Relaxed crystal structures

K2MgCdF6 (P4/mmm), relaxed in r2SCAN:
{"group": "P4/mmm", "cell": {"a": 5.892, "c": 4.234}, "sites": [["K", "2e", 0, 0.5, 0.5], ["Mg", "1a", 0, 0, 0], ["Cd", "1c", 0.5, 0.5, 0], ["F", "1b", 0, 0, 0.5], ["F", "1d", 0.5, 0.5, 0.5], ["F", "4j", 0.2348, 0.2348, 0]]}

KTaF6 (P63/mmc), relaxed in r2SCAN:
{"group": "P6_3/mmc", "cell": {"a": 6.284, "c": 10.977}, "sites": [["K", "2c", "1/3", "2/3", 0.25], ["Ta", "2a", 0, 0, 0], ["F", "12k", 0.143, 0.286, 0.1003]]}

KIF6 (Pmn21), relaxed in r2SCAN:
{"group": "Pmn2_1", "cell": {"a": 6.395, "b": 4.253, "c": 11.072}, "sites": [["K", "2a", 0, 0.5, 0.482], ["I", "2a", 0, 0.118, 1.1485], ["F", "2a", 0, -0.0071, 0.327], ["F", "4b", 0.1929, 0.416, 0.2128], ["F", "2a", 0, 0.4155, 1.0196], ["F", "4b", 0.2678, -0.0072, 0.0593]]}

KTeF7 (Cmcm), relaxed in r2SCAN:
{"group": "Cmcm", "cell": {"a": 7.599, "b": 11.467, "c": 9.188}, "sites": [["K", "4c", 0, 0.8021, 0.25], ["Te", "4c", 0, 0.1962, 0.25], ["F", "4c", 0, 0.0289, 0.25], ["F", "8g", 0.2403, 0.1441, 0.25], ["F", "8g", 0.1486, 0.3313, 0.25], ["F", "8f", 0, 0.1957, 0.0479]]}

KWF7 (Cmcm), relaxed in r2SCAN:
{"group": "Cmcm", "cell": {"a": 7.618, "b": 11.478, "c": 9.163}, "sites": [["K", "4c", 0, 0.8093, 0.25], ["W", "4c", 0, 0.2034, 0.25], ["F", "4c", 0, 0.0371, 0.25], ["F", "8g", 0.2384, 0.1518, 0.25], ["F", "8g", 0.1471, 0.3376, 0.25], ["F", "8f", 0, 0.2026, 0.0469]]}

KXeTeF7 (Cmcm), relaxed in r2SCAN:
{"group": "Cmcm", "cell": {"a": 7.594, "b": 12.032, "c": 9.398}, "sites": [["K", "4c", 0, 0.7917, 0.25], ["Te", "4c", 0, 0.1756, 0.25], ["Xe", "4b", 0, 0.5, 0], ["F", "4c", 0, 0.0159, 0.25], ["F", "8g", 0.2405, 0.1272, 0.25], ["F", "8g", 0.1486, 0.3051, 0.25], ["F", "8f", 0, 0.1759, 0.0522]]}

KKrTeF7 (Cmcm), relaxed in r2SCAN:
{"group": "Cmcm", "cell": {"a": 7.615, "b": 11.641, "c": 9.205}, "sites": [["K", "4c", 0, 0.7822, 0.25], ["Te", "4c", 0, 0.1733, 0.25], ["Kr", "4b", 0, 0.5, 0], ["F", "4c", 0, 0.0085, 0.25], ["F", "8g", 0.2398, 0.1225, 0.25], ["F", "8g", 0.1483, 0.3067, 0.25], ["F", "8f", 0, 0.1736, 0.0482]]}

ArKTeF7 (Cmcm), relaxed in r2SCAN:
{"group": "Cmcm", "cell": {"a": 7.626, "b": 11.451, "c": 9.117}, "sites": [["K", "4c", 0, 0.7776, 0.25], ["Te", "4c", 0, 0.1725, 0.25], ["Ar", "4b", 0, 0.5, 0], ["F", "4c", 0, 0.0051, 0.25], ["F", "8g", 0.2395, 0.1205, 0.25], ["F", "8g", 0.1482, 0.3079, 0.25], ["F", "8f", 0, 0.1727, 0.0464]]}
